Relaxed structures: PtSr on amorphous SiO2

The learned potential PET-MAD made the oxide and the electrode by melting and quenching. DFT then relaxed the atoms toward forces of 0.1 eV/Å.

A periodic stack of oxide and electrode (O68Pt17Si34Sr17), relaxed in r2SCAN:
136
Lattice="10.5 0 0 0 10.5 0 0 0 25.5062" pbc="T T T"
O 5.352 1.717 0.295
Si 9.803 7.78 1.106
O 8.372 8.553 1.106
O 3.268 0.63 1.346
Si 6.883 9.119 1.327
Si 5.955 1.582 1.782
O 0.278 8.822 1.837
O 6.747 0.168 1.911
O 10.028 6.38 1.943
O 6.622 3.018 2.265
O 6.28 8.04 2.35
O 1.155 0.592 2.58
Si 2.72 1.027 2.849
O 4.709 1.886 2.917
O 2.034 6.085 2.91
O 4.364 4.627 2.973
Si 0.261 9.873 3.033
Si 0.443 5.852 3.208
Si 5.36 3.397 3.287
O 2.278 2.472 3.536
O 0.323 4.261 3.529
O 9.294 10.459 3.495
Si 3.423 5.788 3.702
O 4.271 7.167 3.68
Si 5.806 7.614 3.797
O 3.288 10.477 3.984
Si 0.998 3.05 4.381
O 0.863 9.177 4.366
O 10.401 6.623 4.526
O 6.645 6.42 4.552
O 10.165 2.128 4.771
O 5.911 3.505 4.783
O 6.058 8.902 4.765
Si 9.179 0.82 4.87
O 7.612 1.093 5.222
O 3.128 5.413 5.227
Si 3.505 10.442 5.582
O 4.774 0.99 5.812
O 1.655 3.407 5.838
Si 0.704 9.566 5.925
Si 7.064 6.432 6.132
Si 10.14 6.768 6.121
O 9.836 10.454 6.106
O 2.01 0.005 6.288
Si 6.358 1.025 6.289
O 8.525 7.081 6.323
Si 5.658 8.87 6.339
O 4.061 9.09 6.335
Si 5.793 3.721 6.382
Si 2.751 4.543 6.624
O 0.458 8.134 6.682
O 6.805 4.958 6.763
O 4.279 3.807 6.858
O 0.002 5.551 7.032
O 6.093 7.458 6.976
O 6.495 2.422 7.11
O 6.492 10.081 7.076
Sr 10.374 3.225 7.726
Sr 1.382 6.539 8.967
Sr 8.084 8.717 9.141
Sr 7.26 3.95 10.069
Pt 10.362 1.803 10.285
Sr 2.874 2.789 10.307
Pt 10.133 4.47 10.557
Pt 7.876 0.831 10.738
Sr 4.558 9.498 10.873
Pt 10.128 9.752 11.014
Pt 9.671 7.094 11.107
Pt 4.054 6.611 11.249
Pt 6.734 6.79 11.254
Pt 1.734 7.986 11.498
Pt 5.553 1.689 11.628
Sr 1.477 5.184 12.702
Pt 8.558 5.444 12.898
Sr 9.181 2.411 13
Sr 7.785 9.101 12.986
Pt 3.287 2.382 13.126
Sr 1.539 0.018 13.2
Sr 5.504 4.36 13.179
Pt 4.842 0.103 13.83
Sr 4.168 7.587 14.09
Pt 1.135 2.786 14.837
Pt 6.832 1.46 14.94
Pt 7.197 6.702 14.956
Pt 7.77 3.927 15.146
Pt 3.099 4.714 15.167
Sr 10.092 5.634 15.781
Sr 3.687 1.792 16.025
Sr 6.57 9.39 16.548
Sr 9.348 1.5 16.78
Sr 5.665 5.137 16.851
Si 0.652 9.191 18.205
O 8.152 10.321 18.212
O 0.647 0.386 18.723
O 7.305 7.955 18.914
O 2.094 8.79 19.039
O 9.939 8.638 19.296
Si 8.416 9.202 19.3
O 5.63 5.869 19.517
O 3.088 6.387 19.539
O 4.741 8.362 19.546
Si 6.078 7.45 19.83
Si 3.151 7.989 19.885
O 1.473 2.486 19.989
O 3.713 3.925 20.135
Si 0.922 0.958 20.193
Si 4.201 5.46 20.261
Si 2.35 3.465 20.924
O 7.992 9.57 20.858
O 1.901 0.121 21.251
O 10.171 0.847 21.291
O 1.501 4.784 21.384
O 6.52 7.52 21.385
O 2.988 8.06 21.518
O 4.373 5.872 21.823
Si 7.349 8.74 22.078
O 2.767 2.702 22.289
Si 0.691 0.117 22.385
Si 3.579 7.046 22.643
O 10.452 6.386 22.829
Si 1.198 5.341 22.895
O 0.332 9.16 22.996
O 6.29 9.62 22.95
O 8.459 8.112 23.081
O 2.425 6.25 23.456
Si 10.001 7.825 23.469
O 0.973 1.206 23.574
Si 1.895 2.553 23.652
O 4.465 7.869 23.711
O 1.069 3.971 23.809
Si 5.212 9.25 24.107
O 4.103 10.421 24.367
O 2.938 2.307 24.86
O 10.189 7.6 25.063
Si 3.872 1.125 25.436
O 6.032 9.042 25.481
